Relaxed surfaces of MnVSbO6 (Pbcn)

Miller indices refer to the conventional cell with roughly a = 4.7 Å, b = 17.1 Å, c = 5.0 Å. A slab's termination, or an adsorbate's site, needn't be the most stable one. Unless it was free, the lattice is the bulk crystal's, which may come from another functional.

A (010) slab (4 Mn, 24 O, 4 Sb and 4 V atoms, net moment 20 μB), relaxed in r2SCAN+U:
36
Lattice="4.6584 0 0 0 4.9596 0 0 0 30.276" pbc="T T F"
O 1.089 2.911 7.267
O 3.57 4.528 7.267
Mn 2.329 1.24 7.681
V 0 3.72 8.238
O 0.963 0.269 8.833
O 3.695 2.211 8.833
O 1.151 2.841 10.068
O 3.507 4.598 10.068
Sb 0 1.24 10.297
Sb 2.329 3.72 11.381
O 1.182 0.369 11.609
O 3.476 2.111 11.609
O 1.38 2.763 12.855
O 3.278 4.676 12.855
V 2.329 1.24 13.39
Mn 0 3.72 14.134
O 1.171 0.551 14.401
O 3.487 1.928 14.401
O 1.171 3.031 15.875
O 3.487 4.408 15.875
Mn 0 1.24 16.142
V 2.329 3.72 16.886
O 1.38 0.284 17.421
O 3.278 2.196 17.421
O 1.182 2.849 18.667
O 3.476 4.591 18.667
Sb 2.329 1.24 18.895
Sb 0 3.72 19.979
O 1.151 0.361 20.208
O 3.507 2.119 20.208
O 0.963 2.749 21.443
O 3.695 4.691 21.443
V 0 1.24 22.038
Mn 2.329 3.72 22.595
O 1.089 0.431 23.009
O 3.57 2.048 23.009

A (010) slab (8 Mn, 48 O, 8 Sb and 8 V atoms, net moment 40 μB), relaxed in r2SCAN+U with the first 40 atoms held:
72
Lattice="4.6584 0 0 0 4.9596 0 0 0 47.4671" pbc="T T F"
O 1.172 0.551 14.401
O 3.487 1.929 14.401
O 1.172 3.031 15.876
O 3.487 4.408 15.876
Mn 0 1.24 16.14
V 2.329 3.72 16.887
O 1.379 0.284 17.42
O 3.28 2.196 17.42
O 1.187 2.853 18.667
O 3.472 4.586 18.667
Sb 2.329 1.24 18.892
Sb 0 3.72 19.979
O 1.142 0.373 20.204
O 3.516 2.107 20.204
O 0.95 2.764 21.452
O 3.708 4.675 21.452
V 0 1.24 21.985
Mn 2.329 3.72 22.732
O 1.158 0.551 22.996
O 3.501 1.929 22.996
O 1.158 3.031 24.471
O 3.501 4.408 24.471
Mn 2.329 1.24 24.735
V 0 3.72 25.482
O 0.95 0.284 26.015
O 3.708 2.196 26.015
O 1.142 2.853 27.263
O 3.516 4.586 27.263
Sb 0 1.24 27.488
Sb 2.329 3.72 28.575
O 1.187 0.373 28.8
O 3.472 2.107 28.8
O 1.379 2.764 30.047
O 3.28 4.675 30.047
V 2.329 1.24 30.58
Mn 0 3.72 31.327
O 1.172 0.551 31.592
O 3.487 1.929 31.592
O 1.172 3.031 33.067
O 3.487 4.408 33.067
O 1.089 2.911 7.267
O 3.57 4.528 7.267
Mn 2.329 1.24 7.681
V 0 3.72 8.238
O 0.963 0.269 8.833
O 3.695 2.211 8.833
O 1.151 2.841 10.068
O 3.507 4.598 10.068
Sb 0 1.24 10.297
Sb 2.329 3.72 11.381
O 1.182 0.369 11.609
O 3.476 2.111 11.609
O 1.38 2.763 12.855
O 3.278 4.676 12.855
V 2.329 1.24 13.39
Mn 0 3.72 14.134
Mn 0 1.24 33.333
V 2.329 3.72 34.077
O 1.38 0.284 34.612
O 3.278 2.196 34.612
O 1.182 2.849 35.858
O 3.476 4.591 35.858
Sb 2.329 1.24 36.086
Sb 0 3.72 37.17
O 1.151 0.361 37.399
O 3.507 2.119 37.399
O 0.963 2.749 38.634
O 3.695 4.691 38.634
V 0 1.24 39.229
Mn 2.329 3.72 39.786
O 1.089 0.431 40.2
O 3.57 2.048 40.2
